Relaxed crystal structures

Nb2In2C (P-3m1), relaxed in r2SCAN+rVV10:
{"group": "P-3m1", "cell": {"a": 3.212, "c": 9.697}, "sites": [["C", "1a", 0, 0, 0], ["Nb", "2d", "1/3", "2/3", 0.1206], ["In", "2d", "2/3", "1/3", 0.3663]]}

Nb2In2C (P63/mmc), relaxed in r2SCAN+rVV10:
{"group": "P6_3/mmc", "cell": {"a": 3.193, "c": 19.929}, "sites": [["Nb", "4f", "1/3", "2/3", 0.0596], ["In", "4f", "1/3", "2/3", 0.6795], ["C", "2a", 0, 0, 0]]}

Zr2InCBi (P-3m1), relaxed in r2SCAN+rVV10:
{"group": "P-3m1", "cell": {"a": 3.379, "c": 21.597}, "sites": [["In", "2c", 0, 0, 0.0649], ["Zr", "2d", "1/3", "2/3", 0.1787], ["C", "2d", "2/3", "1/3", 0.2357], ["Zr", "2c", 0, 0, 0.2928], ["Bi", "2d", "1/3", "2/3", 0.4109]]}

Zr2InPbC (P-3m1), relaxed in r2SCAN+rVV10:
{"group": "P-3m1", "cell": {"a": 3.367, "c": 20.814}, "sites": [["In", "2c", 0, 0, 0.0673], ["Zr", "2d", "1/3", "2/3", 0.1864], ["C", "2d", "2/3", "1/3", 0.245], ["Zr", "2c", 0, 0, 0.3056], ["Pb", "2d", "1/3", "2/3", 0.4293]]}

Zr3In2C2Bi2 (R-3m), relaxed in r2SCAN+rVV10:
{"group": "R-3m", "cell": {"a": 3.375, "c": 58.72}, "sites": [["Zr", "3a", 0, 0, 0], ["C", "6c", 0, 0, 0.3572], ["Zr", "6c", 0, 0, 0.2896], ["Bi", "6c", 0, 0, 0.0865], ["In", "6c", 0, 0, 0.1436]]}

Zr3In2C2Bi2 (R-3m), relaxed in r2SCAN:
{"group": "R-3m", "cell": {"a": 3.385, "c": 59.405}, "sites": [["Zr", "3a", 0, 0, 0], ["C", "6c", 0, 0, 0.357], ["Zr", "6c", 0, 0, 0.2901], ["Bi", "6c", 0, 0, 0.0857], ["In", "6c", 0, 0, 0.1436]]}

Zr4In2C3Bi2 (P-3m1), relaxed in r2SCAN+rVV10:
{"group": "P-3m1", "cell": {"a": 3.368, "c": 22.245}, "sites": [["C", "1a", 0, 0, 0], ["Zr", "2d", "1/3", "2/3", 0.0586], ["C", "2d", "2/3", "1/3", 0.1241], ["Zr", "2c", 0, 0, 0.176], ["Bi", "2d", "1/3", "2/3", 0.2886], ["In", "2d", "1/3", "2/3", 0.4394]]}

Hf4In2C3Bi2 (P-3m1), relaxed in r2SCAN+rVV10:
{"group": "P-3m1", "cell": {"a": 3.325, "c": 22.311}, "sites": [["C", "1a", 0, 0, 0], ["Hf", "2d", "1/3", "2/3", 0.0574], ["C", "2d", "2/3", "1/3", 0.1215], ["Hf", "2c", 0, 0, 0.1724], ["Bi", "2d", "1/3", "2/3", 0.284], ["In", "2d", "1/3", "2/3", 0.4389]]}

Hf4In2C3Sb2 (P-3m1), relaxed in r2SCAN+rVV10:
{"group": "P-3m1", "cell": {"a": 3.31, "c": 21.535}, "sites": [["C", "1a", 0, 0, 0], ["Hf", "2d", "1/3", "2/3", 0.0599], ["C", "2d", "2/3", "1/3", 0.1258], ["Hf", "2c", 0, 0, 0.1798], ["Sb", "2d", "1/3", "2/3", 0.2878], ["In", "2d", "1/3", "2/3", 0.4353]]}

Hf6TaIn3C6Bi2 (P-3m1), relaxed in r2SCAN+rVV10:
{"group": "P-3m1", "cell": {"a": 3.282, "c": 33.272}, "sites": [["Ta", "1a", 0, 0, 0], ["C", "2d", "1/3", "2/3", 0.0371], ["Hf", "2d", "2/3", "1/3", 0.0784], ["C", "2c", 0, 0, 0.1178], ["Hf", "2d", "1/3", "2/3", 0.1568], ["C", "2d", "2/3", "1/3", 0.1997], ["Hf", "2c", 0, 0, 0.2345], ["Bi", "2d", "1/3", "2/3", 0.31], ["In", "2d", "1/3", "2/3", 0.4174], ["In", "1b", 0, 0, 0.5]]}

Zr6TaIn3C6Bi2 (P-3m1), relaxed in r2SCAN+rVV10:
{"group": "P-3m1", "cell": {"a": 3.316, "c": 33.377}, "sites": [["Ta", "1a", 0, 0, 0], ["C", "2d", "1/3", "2/3", 0.0365], ["Zr", "2d", "2/3", "1/3", 0.0789], ["C", "2c", 0, 0, 0.1188], ["Zr", "2d", "1/3", "2/3", 0.1585], ["C", "2d", "2/3", "1/3", 0.202], ["Zr", "2c", 0, 0, 0.2375], ["Bi", "2d", "1/3", "2/3", 0.3135], ["In", "2d", "1/3", "2/3", 0.418], ["In", "1b", 0, 0, 0.5]]}

Zr6TaIn3C6Bi2 (P2/m), relaxed in r2SCAN+rVV10:
{"group": "P2/m", "cell": {"a": 5.742, "b": 3.316, "c": 33.391, "beta": 89.21}, "sites": [["Zr", "1a", 0, 0, 0], ["Zr", "1e", 0.5, 0.5, 0], ["C", "2m", 0.3369, 0, 0.0405], ["C", "2n", 0.8232, 0.5, 0.0412], ["Ta", "2m", 0.6594, 0, 0.0803], ["Zr", "2n", 0.1593, 0.5, 0.0799], ["C", "2m", 0.9807, 0, 0.1184], ["C", "2n", 0.4971, 0.5, 0.1176], ["Zr", "2m", 0.3198, 0, 0.1584], ["Zr", "2n", 0.8186, 0.5, 0.1587], ["C", "2m", 0.6485, 0, 0.2017], ["C", "2n", 0.1494, 0.5, 0.2014], ["Zr", "2m", -0.0201, 0, 0.2371], ["Zr", "2n", 0.4791, 0.5, 0.2372], ["Bi", "2m", 0.3072, 0, 0.3132], ["Bi", "2n", 0.8068, 0.5, 0.3132], ["In", "2m", 0.3166, 0, 0.4178], ["In", "2n", 0.8165, 0.5, 0.4177], ["In", "1c", 0, 0, 0.5], ["In", "1h", 0.5, 0.5, 0.5]]}

Zr6TaIn3C6Bi2 (P3m1), relaxed in r2SCAN+rVV10:
{"group": "P3m1", "cell": {"a": 3.316, "c": 33.043}, "sites": [["Ta", "1a", 0, 0, -0.0004], ["C", "1b", "1/3", "2/3", 0.0369], ["Zr", "1c", "2/3", "1/3", 0.0797], ["C", "1a", 0, 0, 0.1199], ["Zr", "1b", "1/3", "2/3", 0.1603], ["C", "1c", "2/3", "1/3", 0.2041], ["Zr", "1a", 0, 0, 0.2401], ["Bi", "1b", "1/3", "2/3", 0.3172], ["Bi", "1a", 0, 0, 0.4318], ["In", "1b", "1/3", "2/3", 0.5158], ["In", "1c", "2/3", "1/3", 0.5964], ["In", "1c", "2/3", "1/3", 0.6852], ["Zr", "1a", 0, 0, 0.7603], ["C", "1b", "1/3", "2/3", 0.7956], ["Zr", "1c", "2/3", "1/3", 0.8399], ["C", "1a", 0, 0, 0.8799], ["Zr", "1b", "1/3", "2/3", 0.9201], ["C", "1c", "2/3", "1/3", 0.9632]]}

Zr6TaIn3C6Bi2 (Pm), relaxed in r2SCAN+rVV10:
{"group": "Pm", "cell": {"a": 5.728, "b": 3.31, "c": 33.315, "beta": 92.6}, "sites": [["Zr", "1a", 0, 0, 0], ["Zr", "1a", 0.0606, 0, 0.2386], ["Zr", "1a", 0.1234, 0, 0.4764], ["Zr", "1a", 0.3742, 0, 0.1579], ["Zr", "1a", 0.4368, 0, 0.3975], ["Zr", "1a", 0.688, 0, 0.0787], ["Zr", "1b", 0.1869, 0.5, 0.079], ["Zr", "1b", 0.2493, 0.5, 0.3187], ["Zr", "1b", 0.4997, 0.5, 0.0001], ["Zr", "1b", 0.5629, 0.5, 0.238], ["Zr", "1b", 0.6242, 0.5, 0.4765], ["Zr", "1b", 0.9355, 0.5, 0.3978], ["Ta", "1a", 0.749, 0, 0.319], ["Ta", "1b", 0.8745, 0.5, 0.1576], ["In", "1a", 0.5076, 0, 0.6488], ["In", "1a", 0.6015, 0, 0.7399], ["In", "1a", 0.6441, 0, 0.9259], ["In", "1b", 0.0121, 0.5, 0.6391], ["In", "1b", 0.119, 0.5, 0.8262], ["In", "1b", 0.9786, 0.5, 0.5517], ["C", "1a", 0.0237, 0, 0.1202], ["C", "1a", 0.0836, 0, 0.3572], ["C", "1a", 0.3418, 0, 0.036], ["C", "1a", 0.4145, 0, 0.2787], ["C", "1a", 0.726, 0, 0.1968], ["C", "1a", 0.78, 0, 0.4408], ["C", "1b", 0.2089, 0.5, 0.1978], ["C", "1b", 0.2816, 0.5, 0.4406], ["C", "1b", 0.54, 0.5, 0.1194], ["C", "1b", 0.5999, 0.5, 0.3564], ["C", "1b", 0.8438, 0.5, 0.0357], ["C", "1b", 0.8976, 0.5, 0.2798], ["Bi", "1a", 0.477, 0, 0.552], ["Bi", "1a", 0.6192, 0, 0.836], ["Bi", "1b", 0.0937, 0.5, 0.7329], ["Bi", "1b", 0.1494, 0.5, 0.9248]]}
